Relaxed surfaces of ScBiCa (P4/nmm)

Miller indices refer to the conventional cell with roughly a = 4.6 Å, c = 8.2 Å. A slab's termination, or an adsorbate's site, needn't be the most stable one. Unless it was free, the lattice is the bulk crystal's, which may come from another functional.

A (101) slab (24 Bi, 24 Ca and 24 Sc atoms), relaxed in r2SCAN+rVV10:
72
Lattice="4.5111 0 0 0 38.0166 0 0 0 28.8879" pbc="T T F"
Sc 1.128 5.954 7.741
Sc 1.128 24.962 7.741
Bi 1.128 3.058 8.542
Bi 3.383 7.666 8.488
Bi 1.128 22.066 8.542
Bi 3.383 26.674 8.488
Sc 3.383 4.746 9.615
Sc 3.383 23.755 9.615
Ca 3.383 1.166 9.981
Ca 3.383 10.593 10.011
Ca 3.383 20.174 9.981
Ca 3.383 29.601 10.011
Ca 1.128 16.825 10.849
Ca 1.128 35.833 10.849
Ca 1.128 7.232 10.897
Ca 1.128 26.241 10.897
Sc 1.128 3.596 11.616
Sc 1.128 13.046 11.62
Sc 1.128 22.604 11.616
Sc 1.128 32.054 11.62
Bi 1.128 10.099 12.335
Bi 3.383 15.049 12.344
Bi 1.128 29.107 12.335
Bi 3.383 34.058 12.344
Bi 1.128 0.64 12.403
Bi 1.128 19.648 12.403
Bi 3.383 5.521 12.58
Bi 3.383 24.529 12.58
Sc 3.383 12.04 13.448
Sc 3.383 31.049 13.448
Sc 3.383 2.49 13.549
Sc 3.383 21.498 13.549
Ca 3.383 8.462 14.021
Ca 3.383 27.47 14.021
Ca 3.383 17.943 14.101
Ca 3.383 36.951 14.101
Ca 1.128 14.59 14.787
Ca 1.128 33.598 14.787
Ca 1.128 5.063 14.867
Ca 1.128 24.071 14.867
Sc 1.128 11.034 15.339
Sc 1.128 30.043 15.339
Sc 1.128 1.484 15.44
Sc 1.128 20.492 15.44
Bi 1.128 8.003 16.307
Bi 1.128 27.012 16.307
Bi 3.383 12.885 16.485
Bi 1.128 17.483 16.544
Bi 3.383 31.893 16.485
Bi 1.128 36.492 16.544
Bi 3.383 3.425 16.553
Bi 3.383 22.434 16.553
Sc 3.383 0.479 17.267
Sc 3.383 9.928 17.272
Sc 3.383 19.487 17.267
Sc 3.383 28.936 17.272
Ca 3.383 6.292 17.991
Ca 3.383 15.707 18.039
Ca 3.383 25.3 17.991
Ca 3.383 34.716 18.039
Ca 1.128 2.932 18.877
Ca 1.128 12.358 18.907
Ca 1.128 21.94 18.877
Ca 1.128 31.367 18.907
Sc 1.128 8.778 19.273
Sc 1.128 27.786 19.273
Bi 3.383 10.466 20.346
Bi 3.383 29.475 20.346
Bi 1.128 5.859 20.4
Bi 1.128 24.867 20.4
Sc 3.383 7.571 21.147
Sc 3.383 26.579 21.147

A (102) slab (32 Bi, 32 Ca and 32 Sc atoms), relaxed in r2SCAN+rVV10:
96
Lattice="4.5111 0 0 0 49.2143 0 0 0 25.8913" pbc="T T F"
Bi 1.128 9.14 7.654
Sc 1.128 12.055 7.697
Bi 1.128 21.43 7.662
Sc 1.128 24.346 7.709
Bi 1.128 33.747 7.654
Sc 1.128 36.662 7.697
Bi 1.128 46.037 7.662
Sc 1.128 48.953 7.709
Ca 1.128 3.572 8.194
Ca 1.128 15.879 8.211
Ca 1.128 28.18 8.194
Ca 1.128 40.486 8.211
Ca 3.383 6.981 8.43
Ca 3.383 19.27 8.448
Ca 3.383 31.588 8.43
Ca 3.383 43.877 8.448
Bi 3.383 1.398 8.981
Bi 3.383 13.705 8.979
Bi 3.383 26.005 8.981
Bi 3.383 38.312 8.979
Sc 3.383 10.536 9.175
Sc 3.383 22.826 9.18
Sc 3.383 35.143 9.175
Sc 3.383 47.433 9.18
Bi 1.128 5.788 10.548
Bi 1.128 30.395 10.548
Bi 1.128 18.07 10.567
Bi 1.128 42.677 10.567
Sc 1.128 8.848 10.746
Sc 1.128 33.456 10.746
Sc 1.128 21.134 10.757
Sc 1.128 45.741 10.757
Ca 1.128 0.228 11.205
Ca 1.128 12.534 11.208
Ca 1.128 24.835 11.205
Ca 1.128 37.141 11.208
Ca 3.383 3.662 11.549
Ca 3.383 28.269 11.549
Ca 3.383 15.952 11.557
Ca 3.383 40.559 11.557
Sc 3.383 7.198 12.203
Sc 3.383 19.511 12.222
Sc 3.383 31.806 12.203
Sc 3.383 44.118 12.222
Bi 3.383 10.39 12.277
Bi 3.383 22.696 12.28
Bi 3.383 34.997 12.277
Bi 3.383 47.303 12.28
Bi 1.128 2.434 13.611
Bi 1.128 14.74 13.614
Bi 1.128 27.041 13.611
Bi 1.128 39.348 13.614
Sc 1.128 5.62 13.67
Sc 1.128 17.932 13.688
Sc 1.128 30.227 13.67
Sc 1.128 42.539 13.688
Ca 1.128 9.178 14.335
Ca 1.128 21.469 14.342
Ca 1.128 33.785 14.335
Ca 1.128 46.076 14.342
Ca 3.383 0.296 14.686
Ca 3.383 12.596 14.684
Ca 3.383 24.903 14.686
Ca 3.383 37.203 14.684
Sc 3.383 3.996 15.134
Sc 3.383 16.282 15.145
Sc 3.383 28.604 15.134
Sc 3.383 40.889 15.145
Bi 3.383 7.061 15.324
Bi 3.383 19.342 15.343
Bi 3.383 31.668 15.324
Bi 3.383 43.949 15.343
Sc 1.128 2.304 16.711
Sc 1.128 14.594 16.716
Sc 1.128 26.911 16.711
Sc 1.128 39.201 16.716
Bi 1.128 11.426 16.912
Bi 1.128 23.733 16.91
Bi 1.128 36.033 16.912
Bi 1.128 48.34 16.91
Ca 1.128 5.861 17.443
Ca 1.128 30.468 17.443
Ca 1.128 18.149 17.461
Ca 1.128 42.757 17.461
Ca 3.383 9.251 17.68
Ca 3.383 21.558 17.698
Ca 3.383 33.859 17.68
Ca 3.383 46.165 17.698
Sc 3.383 0.784 18.182
Bi 3.383 3.701 18.23
Sc 3.383 13.076 18.195
Bi 3.383 15.991 18.237
Sc 3.383 25.392 18.182
Bi 3.383 28.308 18.23
Sc 3.383 37.683 18.195
Bi 3.383 40.598 18.237
